Relaxed structures from a DFT study of these cases:
- bulk tetragonal (P4mm) KNbO3; stress-free
- bulk fcc Al; stress-free
- a shorted capacitor of tetragonal (P4mm) KNbO3 (001) between Al(001) electrodes; 16 cation planes thick, ending in NbO2 below and KO above, fcc Al strained to fit the film, abrupt single-domain model

They can include metastable forms, forms that only their symmetry keeps from distorting, and reference structures, such as a clean host or a free molecule. Many lattices were held, and may come from another functional. Learned potentials proposed many of the starting structures, and made any amorphous part.

A periodic stack of film and electrode (10 Al, 8 K, 8 Nb and 24 O atoms), relaxed in r2SCAN+rVV10 with its third lattice vector free:
50
Lattice="3.9696 0 0 0 3.9696 0 0 1.9848 43.3524" pbc="T T T"
K 0 3.97 0.013
O 0 1.985 1.886
O 1.985 3.97 1.902
Nb 1.985 1.985 2.094
O 1.985 1.985 3.942
K 0 3.97 4.057
O 0 1.985 5.991
O 1.985 3.97 5.994
Nb 1.985 1.985 6.159
O 1.985 1.985 8.02
K 0 3.97 8.114
O 0 1.985 10.061
O 1.985 3.97 10.062
Nb 1.985 1.985 10.207
O 1.985 1.985 12.082
K 0 3.97 12.164
O 0 1.985 14.115
O 1.985 3.97 14.117
Nb 1.985 1.985 14.237
O 1.985 1.985 16.133
K 0 3.97 16.199
O 0 1.985 18.161
Nb 1.985 1.985 18.239
O 1.985 3.97 18.161
O 1.985 1.985 20.175
K 0 3.97 20.21
O 0 1.985 22.19
Nb 1.985 1.985 22.21
O 1.985 3.97 22.191
O 1.985 1.985 24.208
K 0 3.97 24.19
O 0 1.985 26.194
Nb 1.985 1.985 26.18
O 1.985 3.97 26.196
K 0 3.97 27.968
O 1.985 1.985 28.262
Al 1.985 1.985 30.033
Al 0 3.97 31.09
Al 0 1.985 32.97
Al 1.985 3.97 32.954
Al 1.985 1.985 35
Al 0 3.97 35.038
Al 1.985 3.97 36.983
Al 0 1.985 37.085
Al 1.985 1.985 39.09
Al 0 3.97 39.062
O 0 3.97 41.003
O 1.985 1.985 41.112
Nb 1.985 3.97 41.326
O 1.985 3.97 43.176

A periodic stack of film and electrode (10 Al, 8 K, 8 Nb and 24 O atoms), relaxed in r2SCAN+rVV10 with its third lattice vector free:
50
Lattice="3.9696 0 0 0 3.9696 0 0 1.9848 43.1717" pbc="T T T"
K 0 3.97 0.13
O 0 1.985 1.887
O 1.985 3.97 1.886
Nb 1.985 1.985 1.976
O 1.985 1.985 3.865
K 0 3.97 3.958
O 0 1.985 5.895
O 1.985 3.97 5.895
Nb 1.985 1.985 6.018
O 1.985 1.985 7.904
K 0 3.97 7.977
O 0 1.985 9.932
O 1.985 3.97 9.933
Nb 1.985 1.985 10.056
O 1.985 1.985 11.941
K 0 3.97 12.013
O 0 1.985 13.966
O 1.985 3.97 13.967
Nb 1.985 1.985 14.088
O 1.985 1.985 15.976
K 0 3.97 16.047
O 0 1.985 18.001
O 1.985 3.97 18.001
Nb 1.985 1.985 18.117
O 1.985 1.985 20.012
K 0 3.97 20.08
O 0 1.985 22.038
O 1.985 3.97 22.038
Nb 1.985 1.985 22.137
O 1.985 1.985 24.049
K 0 3.97 24.104
O 0 1.985 26.085
Nb 1.985 1.985 26.128
O 1.985 3.97 26.085
O 1.985 1.985 28.091
K 0 3.97 28.088
Nb 1.985 1.985 30.104
O 0 1.985 30.166
O 1.985 3.97 30.158
Al 0 1.985 32.155
Al 1.985 3.97 32.153
Al 0 3.97 34.178
Al 1.985 1.985 34.294
Al 0 1.985 36.23
Al 1.985 3.97 36.278
Al 1.985 1.985 38.305
Al 0 3.97 38.286
Al 0 1.985 40.165
Al 1.985 3.97 41.24
O 1.985 3.97 42.982
